Relaxed point defects in In2SnZnP4 (I-4)

Each is one defect in a periodic cell, named by the atoms that it adds and removes. Nearby atoms may have rearranged, and its site needn't be the most stable one. Unless it was free, the lattice is the bulk crystal's, which may come from another functional.

One P vacancy (In12P23Sn6Zn6, charge -3), relaxed in r2SCAN:
47
Lattice="2.8926 -8.6778 -5.7679 2.8926 8.6778 -5.7679 8.6778 -2.8926 5.7679" pbc="T T T"
In 5.726 -2.871 -8.707
Zn 8.542 0.161 -8.494
P 4.312 -4.414 -7.297
P 7.24 -1.373 -7.253
P 4.313 1.353 -7.308
In 8.674 -2.898 -5.757
Sn 5.717 -0.018 -5.753
In 2.925 2.89 -5.822
In 2.894 -2.978 -5.741
Sn 5.576 -6.017 -5.648
In 3.047 -8.348 -5.543
P 7.127 -4.301 -4.338
P 12.909 -4.243 -4.336
P 10.228 -1.495 -4.274
P 7.141 1.501 -4.289
P 4.421 4.338 -4.324
P 4.405 -1.531 -4.232
In 3.499 -6.527 -3.092
In 8.634 -5.756 -2.92
Zn 5.784 -2.982 -2.877
Zn 11.57 -2.933 -2.859
In 2.885 0.008 -2.868
In 8.664 -0.013 -2.903
Zn 5.766 2.918 -2.945
P 4.311 -4.336 -1.577
P 4.388 1.591 -1.554
P 7.167 4.289 -1.561
P 10.175 -9.998 -1.538
P 10.169 -4.292 -1.474
P 7.148 -1.549 -1.501
P 1.312 -1.429 -1.461
P 10.172 1.54 -1.535
P 7.197 -7.281 -1.439
Sn 2.896 -2.837 -0.094
Sn 8.767 -8.636 0.04
In 5.764 -5.71 -0.015
Sn 8.68 -2.886 0.001
In 5.719 0.037 -0.046
Sn 8.664 2.928 -0.029
P 7.326 -4.374 1.53
P 10.039 -1.36 1.484
P 4.108 -1.232 1.519
P 7.276 1.407 1.454
P 10.267 -7.373 1.64
Zn 8.799 -5.829 2.878
In 5.747 -2.778 2.86
Zn 8.66 0.069 2.871

One P vacancy (In12P23Sn6Zn6, charge +1), loosely relaxed in r2SCAN:
47
Lattice="2.8926 -8.6778 -5.7679 2.8926 8.6778 -5.7679 8.6778 -2.8926 5.7679" pbc="T T T"
In 5.796 -2.952 -8.642
Zn 8.934 -0.269 -8.385
P 4.295 -4.453 -7.257
P 7.266 -1.386 -7.262
P 4.33 1.344 -7.328
In 8.628 -2.97 -5.75
Sn 5.805 0.012 -5.759
Sn 11.562 -0.002 -5.757
In 2.914 2.895 -5.805
Sn 5.786 5.775 -5.757
In 8.657 2.889 -5.735
Sn 5.48 -5.99 -5.571
P 7.049 -4.358 -4.294
P 4.424 -1.491 -4.293
P 10.193 -1.519 -4.286
P 4.441 4.264 -4.274
P 12.973 -4.273 -4.244
P 7.125 1.513 -4.227
In 8.671 -5.752 -2.939
In 2.849 -5.669 -2.85
Zn 5.816 -2.879 -2.931
Zn 11.569 -2.885 -2.914
In 2.948 0.045 -2.907
In 8.685 -0.002 -2.892
Zn 5.744 2.89 -2.825
P 10.186 -9.97 -1.545
P 7.195 -7.28 -1.491
P 4.439 -4.232 -1.514
P 10.171 -4.227 -1.548
P 1.449 -1.522 -1.526
P 7.164 -1.518 -1.523
P 10.203 1.539 -1.529
P 7.19 4.26 -1.512
P 4.301 1.592 -1.426
In 11.592 -5.754 -0.084
In 5.796 0.067 -0.06
In 11.483 5.72 -0.146
Sn 8.687 -2.866 -0.033
Sn 8.707 2.907 -0.026
P 10.058 -7.138 1.453
P 7.345 -4.383 1.48
P 4.287 -1.372 1.461
P 10.056 -1.379 1.477
P 7.332 1.423 1.475
Zn 8.715 0.06 2.84
Zn 8.681 -5.763 2.889
In 5.807 -2.902 2.874

One P vacancy (In12P23Sn6Zn6, charge -1), loosely relaxed in r2SCAN:
47
Lattice="2.8926 -8.6778 -5.7679 2.8926 8.6778 -5.7679 8.6778 -2.8926 5.7679" pbc="T T T"
In 5.734 0.297 -11.149
In 5.754 -2.955 -8.65
Zn 8.9 -0.255 -8.491
P 7.243 -1.355 -7.294
P 4.262 1.341 -7.273
P 4.346 -4.477 -7.204
In 2.931 -2.91 -5.79
In 8.713 -2.862 -5.793
Sn 5.752 0.014 -5.755
Sn 5.727 -5.948 -5.525
P 7.198 -4.208 -4.314
P 10.255 -1.473 -4.299
P 7.159 1.502 -4.279
P 4.434 4.283 -4.296
P 12.883 -4.336 -4.23
P 4.411 -1.493 -4.239
In 2.895 -6.181 -3.276
In 8.688 -5.72 -2.954
Zn 5.789 -2.934 -2.901
Zn 11.551 -2.924 -2.868
In 8.696 -0.011 -2.909
Zn 5.792 2.899 -2.911
In 2.902 0.04 -2.833
P 4.293 -4.393 -1.711
P 7.172 -7.269 -1.565
P 10.196 -9.992 -1.488
P 10.174 -4.265 -1.488
P 7.176 -1.546 -1.524
P 10.184 1.546 -1.519
P 4.408 1.602 -1.503
P 7.189 4.272 -1.54
P 1.313 -1.344 -1.349
In 5.718 -5.757 -0.073
Sn 2.845 -2.941 -0.125
In 5.797 0.043 -0.068
Sn 8.69 -8.598 -0.024
Sn 8.687 -2.881 -0.007
In 11.566 -0.004 -0.014
Sn 8.67 2.898 -0.018
P 4.261 -1.435 1.39
P 10.072 -7.156 1.529
P 7.308 -4.401 1.457
P 10.031 -1.377 1.509
P 7.315 1.39 1.492
In 5.83 -2.872 2.883
Zn 8.704 0.052 2.91
Zn 8.702 -5.688 2.952

One P vacancy (In12P23Sn6Zn6, charge -2, atomic moments summing to 0.5 μB), relaxed in r2SCAN:
47
Lattice="2.8926 -8.6778 -5.7679 2.8926 8.6778 -5.7679 8.6778 -2.8926 5.7679" pbc="T T T"
In 5.726 -2.935 -8.663
Zn 8.848 -0.184 -8.467
P 7.23 -1.357 -7.283
P 4.256 1.361 -7.277
P 4.329 -4.477 -7.221
In 2.912 -2.938 -5.772
In 8.681 -2.881 -5.777
Sn 5.733 0.02 -5.762
Sn 5.649 -6.051 -5.569
In 3.015 -8.351 -5.426
P 7.147 -4.27 -4.342
P 12.916 -4.282 -4.276
P 10.234 -1.482 -4.295
P 7.16 1.505 -4.289
P 4.428 4.307 -4.297
P 4.415 -1.508 -4.249
In 3.057 -6.207 -3.213
In 8.667 -5.729 -2.955
Zn 5.788 -2.958 -2.904
Zn 11.561 -2.924 -2.873
In 8.686 -0.007 -2.902
Zn 5.798 2.909 -2.925
In 2.902 0.014 -2.845
P 4.292 -4.352 -1.655
P 10.2 -10.005 -1.476
P 7.172 -7.257 -1.527
P 10.174 -4.277 -1.491
P 7.171 -1.557 -1.522
P 4.421 1.589 -1.544
P 10.174 1.552 -1.515
P 7.186 4.286 -1.542
P 1.313 -1.396 -1.41
In 5.724 -5.727 -0.062
Sn 2.866 -2.897 -0.111
In 5.782 0.042 -0.072
Sn 8.708 -8.613 -0.006
Sn 8.689 -2.885 -0.004
In 11.567 0.003 -0.01
Sn 8.672 2.921 -0.008
P 4.24 -1.372 1.436
P 7.303 -4.388 1.477
P 10.027 -1.376 1.513
P 7.303 1.395 1.48
P 10.099 -7.204 1.562
Zn 8.714 -5.732 2.911
In 5.818 -2.835 2.889
Zn 8.676 0.05 2.908

One Zn vacancy (In12P24Sn6Zn5, charge -2), loosely relaxed in r2SCAN:
47
Lattice="2.8926 -8.6778 -5.7679 2.8926 8.6778 -5.7679 8.6778 -2.8926 5.7679" pbc="T T T"
In 5.826 -2.945 -8.707
Zn 8.673 -0.018 -8.657
In 5.782 2.892 -8.63
P 4.287 -4.431 -7.266
P 7.288 -1.385 -7.279
P 4.294 1.351 -7.237
Sn 5.82 -5.837 -5.806
In 8.725 -2.964 -5.835
In 2.908 -2.885 -5.767
In 14.452 -2.893 -5.766
Sn 11.566 -0.004 -5.771
Sn 5.857 0.015 -5.732
In 8.61 2.847 -5.703
In 2.947 2.95 -5.714
Sn 5.728 5.768 -5.735
P 4.415 -7.281 -4.261
P 7.136 -4.287 -4.274
P 12.929 -4.292 -4.254
P 4.427 -1.487 -4.262
P 10.204 -1.516 -4.278
P 4.549 4.205 -4.168
P 7.027 1.58 -4.149
In 8.666 -5.789 -2.89
Zn 5.779 -2.897 -2.881
Zn 11.583 -2.879 -2.873
In 8.647 0.038 -2.936
Zn 11.556 2.904 -2.88
In 2.951 0.056 -2.828
In 8.611 5.741 -2.843
P 4.495 1.668 -1.607
P 7.076 4.111 -1.624
P 10.163 -10.041 -1.518
P 7.156 -7.315 -1.489
P 4.385 -4.246 -1.482
P 10.171 -4.248 -1.5
P 1.395 -1.511 -1.515
P 7.176 -1.524 -1.508
P 10.183 1.526 -1.494
In 5.733 0.051 -0.057
Sn 8.67 -2.876 0.008
Sn 8.646 2.94 -0.049
P 10.037 -7.173 1.505
P 7.302 -4.385 1.502
P 4.257 -1.385 1.485
P 10.052 -1.386 1.511
P 7.313 1.4 1.483
Zn 8.674 0.01 2.872

One Zn vacancy (In12P24Sn6Zn5, charge -1, atomic moments summing to 0.6 μB), loosely relaxed in r2SCAN:
47
Lattice="2.8926 -8.6778 -5.7679 2.8926 8.6778 -5.7679 8.6778 -2.8926 5.7679" pbc="T T T"
In 5.822 -2.943 -8.661
Zn 8.674 -0.016 -8.656
In 5.785 2.895 -8.636
P 4.284 -4.438 -7.263
P 7.299 -1.375 -7.272
P 4.289 1.351 -7.258
Sn 5.824 -5.842 -5.803
In 8.726 -2.971 -5.831
In 2.904 -2.883 -5.765
In 14.456 -2.89 -5.763
Sn 11.57 -0.003 -5.766
Sn 5.831 0.016 -5.737
In 2.932 2.918 -5.723
In 8.622 2.865 -5.718
Sn 5.753 5.767 -5.738
P 4.419 -7.283 -4.263
P 7.138 -4.288 -4.28
P 12.938 -4.295 -4.256
P 4.424 -1.488 -4.264
P 10.196 -1.512 -4.281
P 7.036 1.591 -4.172
P 4.532 4.2 -4.193
In 8.661 -5.79 -2.884
Zn 5.786 -2.892 -2.888
Zn 11.575 -2.886 -2.872
In 8.649 0.038 -2.897
Zn 11.559 2.905 -2.877
In 2.95 0.05 -2.815
In 8.617 5.744 -2.833
P 4.499 1.678 -1.627
P 7.076 4.108 -1.637
P 10.165 -10.04 -1.516
P 7.155 -7.322 -1.489
P 10.17 -4.251 -1.505
P 4.393 -4.242 -1.499
P 1.393 -1.52 -1.509
P 7.17 -1.523 -1.506
P 10.186 1.54 -1.489
In 5.729 0.058 -0.059
Sn 8.672 -2.88 0.009
Sn 8.635 2.942 -0.036
P 10.037 -7.167 1.505
P 7.305 -4.383 1.502
P 4.263 -1.381 1.487
P 10.045 -1.391 1.516
P 7.31 1.394 1.484
Zn 8.671 0.008 2.879

One Sn vacancy (In12P24Sn5Zn6, charge -4), relaxed in r2SCAN:
47
Lattice="2.8926 -8.6778 -5.7679 2.8926 8.6778 -5.7679 8.6778 -2.8926 5.7679" pbc="T T T"
In 5.787 -0.004 -11.494
In 5.922 -2.814 -8.584
Zn 8.621 -0.126 -8.596
In 5.655 2.815 -8.558
P 4.302 -4.391 -7.276
P 7.159 -1.213 -7.141
P 4.412 1.202 -7.133
In 8.595 -2.797 -5.879
In 2.987 2.802 -5.878
Sn 5.777 -5.797 -5.771
Sn 5.786 5.737 -5.776
In 2.998 -2.801 -5.672
Sn 11.534 0.011 -5.75
In 8.564 2.795 -5.666
P 4.587 -1.351 -4.408
P 6.978 1.334 -4.421
P 7.134 -4.266 -4.278
P 10.161 -1.5 -4.277
P 4.419 4.256 -4.27
P 4.42 -7.276 -4.228
P 12.924 -4.274 -4.211
Zn 5.656 -2.839 -2.953
In 2.982 -0.106 -2.975
In 8.599 0.116 -2.985
Zn 5.908 2.824 -2.974
In 8.659 -5.756 -2.869
Zn 11.572 2.882 -2.88
In 8.679 5.764 -2.889
Zn 11.609 -2.742 -2.825
P 10.176 -10.031 -1.494
P 7.154 -7.317 -1.511
P 4.397 -4.293 -1.511
P 10.199 -4.237 -1.504
P 1.393 -1.523 -1.488
P 7.194 -1.54 -1.547
P 4.392 1.539 -1.532
P 10.181 1.518 -1.487
P 7.175 4.247 -1.485
Sn 8.693 -2.87 -0.008
In 5.805 -0.001 -0.047
Sn 8.716 2.915 0
P 10.05 -7.163 1.476
P 7.325 -4.4 1.479
P 4.272 -1.393 1.475
P 10.074 -1.384 1.508
P 7.321 1.408 1.503
Zn 8.709 0.008 2.887

One Sn vacancy (In12P24Sn5Zn6, charge -3, atomic moments summing to 0.5 μB), loosely relaxed in r2SCAN:
47
Lattice="2.8926 -8.6778 -5.7679 2.8926 8.6778 -5.7679 8.6778 -2.8926 5.7679" pbc="T T T"
In 5.794 -0.002 -11.516
In 5.872 -2.826 -8.586
Zn 8.64 -0.079 -8.612
In 5.739 2.837 -8.59
P 4.289 -4.399 -7.269
P 7.169 -1.202 -7.182
P 4.382 1.235 -7.218
Sn 5.793 -5.787 -5.79
In 8.595 -2.791 -5.821
In 2.976 2.798 -5.801
Sn 5.787 5.754 -5.776
In 2.999 -2.814 -5.656
In 8.576 2.804 -5.671
P 4.591 -1.314 -4.433
P 6.978 1.316 -4.442
P 4.443 -7.28 -4.266
P 7.131 -4.266 -4.271
P 10.185 -1.476 -4.259
P 4.435 4.275 -4.251
P 12.927 -4.286 -4.246
Zn 5.661 -2.821 -2.96
In 2.979 -0.105 -2.961
In 8.588 0.108 -2.957
Zn 5.903 2.816 -2.969
In 8.661 -5.765 -2.871
Zn 11.568 2.882 -2.87
In 8.683 5.765 -2.877
Zn 11.584 -2.828 -2.846
P 10.181 -10.031 -1.496
P 7.165 -7.311 -1.502
P 4.412 -4.265 -1.505
P 10.187 -4.263 -1.488
P 1.397 -1.528 -1.495
P 7.173 -1.54 -1.532
P 4.397 1.535 -1.534
P 10.194 1.5 -1.488
P 7.158 4.253 -1.491
Sn 8.667 -8.658 0.011
Sn 8.679 -2.881 -0.011
In 5.785 -0.001 -0.033
Sn 8.7 2.898 0
P 10.054 -7.171 1.509
P 7.316 -4.405 1.487
P 4.265 -1.403 1.495
P 10.052 -1.405 1.518
P 7.312 1.401 1.497
Zn 8.697 0.013 2.887

One In vacancy (In11P24Sn6Zn6, charge -3), relaxed in r2SCAN:
47
Lattice="2.8926 -8.6778 -5.7679 2.8926 8.6778 -5.7679 8.6778 -2.8926 5.7679" pbc="T T T"
In 5.79 -2.914 -8.651
P 4.453 1.477 -7.43
P 7.277 -1.351 -7.272
P 4.294 -4.428 -7.227
In 2.986 2.811 -5.87
In 8.67 -2.879 -5.759
Sn 5.684 0.03 -5.834
In 2.987 -8.596 -5.677
Sn 5.738 -5.878 -5.698
P 7.135 -4.288 -4.265
P 12.937 -4.267 -4.254
P 4.436 -1.526 -4.253
P 10.234 -1.497 -4.27
P 7.141 1.491 -4.317
P 4.436 4.293 -4.306
P 4.292 -7.11 -4.107
Zn 5.704 -8.615 -2.973
In 8.656 -5.781 -2.854
In 2.891 -0.025 -2.881
In 8.675 0.009 -2.915
Zn 5.798 2.889 -2.926
Zn 5.72 -2.968 -2.803
Zn 11.628 -2.836 -2.795
P 4.212 -4.386 -1.676
P 10.175 -10.017 -1.456
P 7.142 -7.332 -1.509
P 10.2 -4.265 -1.482
P 1.366 -1.529 -1.487
P 7.186 -1.544 -1.51
P 4.409 1.538 -1.516
P 10.196 1.53 -1.517
P 7.185 4.254 -1.506
In 5.695 -5.704 -0.119
Sn 2.971 -2.937 -0.092
Sn 8.684 -2.905 0.011
In 5.783 -0.01 0
Sn 8.709 2.891 -0.002
Sn 8.72 -8.566 0.066
In 11.495 -5.87 0.117
P 7.285 -4.397 1.489
P 4.232 -1.384 1.505
P 10.054 -1.373 1.495
P 7.32 1.401 1.511
P 10.151 -7.331 1.673
Zn 8.727 -5.825 2.79
In 5.802 -2.855 2.888
Zn 8.69 0.005 2.915

One In vacancy (In11P24Sn6Zn6, charge -2, atomic moments summing to 0.5 μB), relaxed in r2SCAN:
47
Lattice="2.8926 -8.6778 -5.7679 2.8926 8.6778 -5.7679 8.6778 -2.8926 5.7679" pbc="T T T"
In 5.801 -2.905 -8.668
P 4.457 1.49 -7.446
P 7.268 -1.351 -7.262
P 4.304 -4.423 -7.249
In 2.989 2.803 -5.865
In 8.668 -2.885 -5.758
Sn 5.683 0.046 -5.835
In 2.951 -8.619 -5.696
Sn 5.752 -5.849 -5.72
In 2.868 -2.947 -5.691
P 7.132 -4.282 -4.259
P 12.929 -4.267 -4.254
P 4.449 -1.517 -4.253
P 10.227 -1.512 -4.26
P 7.135 1.49 -4.308
P 4.436 4.289 -4.31
P 4.306 -7.137 -4.148
Zn 5.715 -8.626 -2.904
In 8.662 -5.781 -2.865
In 2.895 -0.02 -2.889
In 8.669 0.005 -2.912
Zn 5.789 2.891 -2.922
Zn 5.725 -2.965 -2.793
Zn 11.632 -2.84 -2.782
P 4.213 -4.379 -1.677
P 10.177 -10.031 -1.478
P 7.152 -7.316 -1.493
P 10.192 -4.264 -1.485
P 1.387 -1.524 -1.478
P 7.184 -1.547 -1.506
P 4.406 1.534 -1.514
P 10.186 1.515 -1.502
P 7.178 4.251 -1.507
In 5.682 -5.709 -0.105
Sn 2.973 -2.941 -0.078
Sn 8.706 -8.622 0.049
Sn 8.688 -2.902 0.016
In 5.786 -0.007 0.001
Sn 8.701 2.894 0.002
P 7.301 -4.422 1.485
P 4.226 -1.369 1.509
P 10.056 -1.373 1.497
P 7.322 1.398 1.51
P 10.128 -7.276 1.613
Zn 8.707 -5.811 2.877
In 5.792 -2.874 2.887
Zn 8.692 0.006 2.907

One interstitial P atom (In12P25Sn6Zn6, charge +1), loosely relaxed in r2SCAN:
49
Lattice="2.8926 -8.6778 -5.7679 2.8926 8.6778 -5.7679 8.6778 -2.8926 5.7679" pbc="T T T"
In 5.793 -0.064 -11.456
In 5.712 -3.007 -8.702
Zn 8.662 -0.056 -8.619
P 4.345 1.293 -7.406
P 7.245 -1.428 -7.309
P 4.471 -4.232 -6.824
In 8.668 -2.907 -5.809
Sn 5.783 -0.017 -5.819
Sn 11.517 -0.018 -5.686
Sn 5.923 -5.806 -5.592
In 2.875 -2.76 -5.548
P 4.403 4.269 -4.374
P 12.88 -4.356 -4.289
P 7.132 1.519 -4.342
P 4.465 -7.326 -4.243
P 7.308 -4.328 -4.155
P 10.168 -1.544 -4.248
P 4.417 -1.35 -4.158
Zn 5.781 -2.917 -2.958
In 8.653 0.025 -2.97
Zn 5.796 2.941 -2.998
In 2.939 -5.794 -2.93
Zn 11.563 -2.935 -2.938
In 2.794 0.147 -2.852
In 8.808 -5.934 -2.836
Zn 11.643 -8.571 -1.946
P 10.175 1.564 -1.651
P 7.156 4.358 -1.66
P 4.403 -4.24 -1.554
P 7.151 -1.534 -1.637
P 4.368 1.657 -1.567
P 7.19 -7.378 -1.506
P 10.26 -4.327 -1.521
P 1.358 -1.496 -1.542
P 10.107 -10.115 -1.362
In 11.681 0.037 -0.266
Sn 8.598 -2.974 -0.211
In 5.658 -0.072 -0.221
Sn 8.682 2.993 -0.23
In 5.787 -5.787 -0.063
Sn 2.879 -2.883 -0.069
P 10.067 -1.425 1.124
P 7.286 1.374 1.141
P 7.32 -4.37 1.422
P 4.222 -1.353 1.426
P 10.026 -7.187 1.535
P 9.258 0.549 1.658
In 5.808 -2.816 2.747
Zn 8.675 -5.735 2.812

One interstitial P atom (In12P25Sn6Zn6, charge +3), loosely relaxed in r2SCAN:
49
Lattice="2.8926 -8.6778 -5.7679 2.8926 8.6778 -5.7679 8.6778 -2.8926 5.7679" pbc="T T T"
In 5.675 -2.929 -8.764
In 5.713 2.97 -8.584
Zn 8.742 -0.629 -7.997
P 4.154 -4.363 -7.343
P 4.261 1.357 -7.294
P 7.032 -1.626 -7.042
Sn 5.772 -5.606 -5.94
Sn 11.584 -0.075 -5.77
In 8.514 2.962 -5.784
Sn 5.624 5.83 -5.812
Sn 5.692 0.037 -5.711
In 8.665 -3.012 -5.631
P 4.443 -7.169 -4.364
P 12.88 -4.242 -4.29
P 10.183 -1.499 -4.269
P 7.112 1.508 -4.268
P 4.385 4.288 -4.283
P 7.056 -4.315 -4.189
P 4.35 -1.475 -4.248
P 6.571 -7.696 -3.912
In 8.76 -5.704 -2.917
Zn 11.553 -2.873 -2.895
Zn 5.729 -2.831 -2.912
In 2.833 0.046 -2.918
In 8.671 0.025 -2.91
Zn 5.766 2.915 -2.921
Zn 11.476 2.91 -2.939
In 8.704 5.755 -2.794
P 7.078 -7.316 -1.576
P 1.313 -1.5 -1.585
P 7.164 -1.53 -1.569
P 4.351 1.57 -1.558
P 10.211 -10.007 -1.53
P 10.16 -4.191 -1.488
P 4.331 -4.135 -1.51
P 10.158 1.549 -1.538
P 7.118 4.256 -1.507
In 5.882 0.094 -0.149
In 11.528 -5.736 -0.003
Sn 8.642 -2.84 -0.021
In 11.536 0.012 -0.047
Sn 8.678 2.912 -0.049
In 11.535 5.739 -0.039
P 7.245 -4.366 1.43
P 9.976 -7.148 1.461
P 10.004 -1.35 1.469
P 4.199 -1.281 1.482
P 7.313 1.42 1.469
Zn 8.649 0.015 2.81

One interstitial P atom (In12P25Sn6Zn6, charge -1), loosely relaxed in r2SCAN:
49
Lattice="2.8926 -8.6778 -5.7679 2.8926 8.6778 -5.7679 8.6778 -2.8926 5.7679" pbc="T T T"
In 5.759 -2.922 -8.718
Zn 8.617 0.067 -8.536
P 4.306 1.331 -7.385
P 4.29 -4.462 -7.306
P 7.239 -1.383 -7.293
In 3.01 2.962 -5.931
Sn 5.794 -5.805 -5.792
In 8.643 -2.907 -5.804
Sn 5.726 -0.023 -5.805
In 8.323 3.101 -5.803
Sn 11.076 0.281 -5.592
P 4.462 -7.305 -4.279
P 7.158 -4.326 -4.277
P 12.907 -4.26 -4.307
P 4.391 -1.555 -4.32
P 7.026 1.503 -4.266
P 4.435 4.341 -4.347
P 10.051 -1.503 -4.193
In 2.884 -5.797 -2.974
In 8.669 -5.876 -2.851
Zn 5.748 -2.952 -2.918
Zn 11.539 -2.9 -2.933
In 2.861 -0.051 -2.906
Zn 5.657 2.898 -2.902
In 8.83 5.476 -2.927
In 8.524 0.012 -2.824
P 9.17 -8.873 -1.983
P 10.161 -4.265 -1.568
P 4.168 -4.107 -1.582
P 10.163 1.544 -1.602
P 1.337 -1.544 -1.537
P 7.062 -1.549 -1.461
P 4.382 1.472 -1.484
P 7.142 4.22 -1.535
P 6.834 -7.022 -1.445
In 11.514 -5.831 -0.075
Sn 8.673 -2.895 -0.064
Sn 8.701 2.9 -0.077
In 0.047 -0.016 0.032
Sn 3.005 -2.579 0.126
In 5.805 0.027 0.124
P 7.333 -4.541 1.298
P 10.231 -1.423 1.272
P 9.987 -7.196 1.454
P 7.454 1.443 1.492
P 4.81 -1.006 2.266
Zn 8.971 -0.042 2.642
Zn 8.694 -5.783 2.828
P 7.768 -1.748 3.826

One interstitial P atom (In12P25Sn6Zn6, charge -3), loosely relaxed in r2SCAN:
49
Lattice="2.8926 -8.6778 -5.7679 2.8926 8.6778 -5.7679 8.6778 -2.8926 5.7679" pbc="T T T"
In 5.87 -0.013 -11.445
In 5.761 -2.826 -8.73
P 7.339 -1.407 -7.26
P 4.319 1.327 -7.291
P 4.494 -4.466 -7.186
In 2.96 -2.932 -5.875
In 8.801 -2.913 -5.801
Sn 5.85 -0.005 -5.787
Sn 5.92 -5.771 -5.651
In 8.583 2.933 -5.566
P 12.977 -4.343 -4.445
P 4.432 -1.485 -4.305
P 10.334 -1.542 -4.304
P 4.414 4.331 -4.337
P 4.545 -7.279 -4.201
P 7.214 -4.175 -4.226
P 7.078 1.476 -4.136
P 11.189 -6.522 -3.626
P 9.401 -7.78 -3.548
Zn 11.718 -3.001 -3.004
Zn 5.863 -8.743 -2.87
In 2.954 -5.795 -2.875
Zn 5.782 -2.84 -2.89
In 8.789 -0.061 -2.947
In 2.912 0.052 -2.934
Zn 5.731 3.041 -2.883
In 8.348 -5.745 -2.652
P 10.323 1.506 -1.67
P 10.209 -4.313 -1.588
P 4.354 1.63 -1.572
P 7.245 4.327 -1.605
P 10.336 -10.043 -1.456
P 4.43 -4.241 -1.469
P 1.456 -1.486 -1.523
P 7.242 -1.545 -1.54
P 6.972 -7.35 -1.239
Sn 8.285 2.327 -0.337
In 6.073 0.327 -0.202
Sn 8.739 -2.913 -0.058
In 11.61 0.029 -0.082
Sn 8.761 -8.662 -0.029
Sn 2.942 -2.825 0.009
P 10.062 -1.356 1.43
P 4.356 -1.279 1.363
P 10.136 -7.155 1.476
P 7.351 -4.321 1.528
Zn 8.774 -5.735 2.825
In 5.83 -2.735 2.855
Zn 8.906 -0.015 2.954

One interstitial P atom (In12P25Sn6Zn6, charge +2, atomic moments summing to 0.6 μB), loosely relaxed in r2SCAN:
49
Lattice="2.8926 -8.6778 -5.7679 2.8926 8.6778 -5.7679 8.6778 -2.8926 5.7679" pbc="T T T"
In 5.803 -0.068 -11.466
In 5.777 -2.943 -8.727
Zn 8.663 -0.048 -8.634
P 4.324 1.3 -7.385
P 7.258 -1.403 -7.298
P 4.456 -4.258 -6.943
In 3.019 2.948 -6.006
In 8.667 -2.896 -5.802
Sn 5.785 -0.007 -5.815
Sn 11.509 -0.016 -5.701
Sn 5.9 -5.821 -5.626
In 2.847 -2.79 -5.606
P 4.43 4.277 -4.358
P 12.887 -4.331 -4.277
P 10.168 -1.535 -4.254
P 7.135 1.517 -4.335
P 4.451 -7.323 -4.249
P 7.262 -4.31 -4.19
P 4.412 -1.396 -4.211
In 8.657 0.029 -2.964
Zn 5.807 2.924 -2.986
In 2.928 -5.793 -2.921
Zn 5.767 -2.913 -2.949
Zn 11.555 -2.912 -2.938
In 8.757 -5.867 -2.818
In 2.859 0.09 -2.825
Zn 11.611 -8.656 -1.939
P 4.406 -4.247 -1.556
P 7.148 -1.529 -1.634
P 4.398 1.634 -1.554
P 10.18 1.564 -1.634
P 7.143 4.341 -1.637
P 7.189 -7.378 -1.525
P 10.239 -4.279 -1.518
P 1.359 -1.509 -1.548
P 10.069 -10.159 -1.377
Sn 8.575 -2.953 -0.177
In 5.687 -0.083 -0.18
Sn 8.703 3.02 -0.22
In 5.783 -5.798 -0.07
Sn 2.893 -2.885 -0.078
P 10.043 -1.403 1.219
P 7.31 1.385 1.204
P 7.319 -4.395 1.425
P 4.219 -1.361 1.434
P 10.028 -7.2 1.518
P 9.328 0.624 1.633
In 5.78 -2.862 2.727
Zn 8.687 -5.751 2.808

One interstitial P atom (In12P25Sn6Zn6, charge -2, atomic moments summing to 0.5 μB), loosely relaxed in r2SCAN:
49
Lattice="2.8926 -8.6778 -5.7679 2.8926 8.6778 -5.7679 8.6778 -2.8926 5.7679" pbc="T T T"
In 5.852 -0.047 -11.456
In 5.783 -2.838 -8.745
P 7.343 -1.4 -7.293
P 4.329 1.314 -7.303
P 4.44 -4.442 -7.22
In 2.958 2.921 -5.859
In 8.783 -2.928 -5.826
Sn 5.856 -0.014 -5.793
Sn 5.887 -5.802 -5.708
In 8.576 2.934 -5.598
P 12.935 -4.372 -4.444
P 4.447 4.342 -4.355
P 7.213 -4.24 -4.265
P 4.439 -1.496 -4.314
P 10.308 -1.538 -4.326
P 4.506 -7.283 -4.225
P 7.089 1.473 -4.158
P 11.155 -6.5 -3.478
P 9.476 -7.818 -3.44
Zn 11.703 -2.973 -3.003
In 8.792 -0.055 -2.953
Zn 5.865 -8.727 -2.906
In 2.94 -5.789 -2.885
Zn 5.799 -2.871 -2.916
In 2.938 0.051 -2.933
Zn 5.741 3.029 -2.898
In 8.403 -5.671 -2.587
P 10.323 1.503 -1.66
P 7.238 -1.539 -1.565
P 4.395 1.612 -1.564
P 7.239 4.306 -1.608
P 4.431 -4.241 -1.495
P 10.201 -4.222 -1.521
P 1.454 -1.481 -1.546
P 10.274 -10.097 -1.436
P 6.989 -7.327 -1.297
Sn 8.372 2.401 -0.258
In 6.127 0.324 -0.163
In 11.61 -5.805 -0.093
Sn 8.739 -8.653 -0.036
Sn 2.959 -2.807 -0.025
Sn 8.71 -2.845 -0.025
P 4.378 -1.264 1.352
P 10.073 -1.325 1.448
P 10.114 -7.156 1.467
P 7.356 -4.332 1.504
Zn 8.767 -5.733 2.824
In 5.805 -2.778 2.831
Zn 8.865 -0.116 3.044
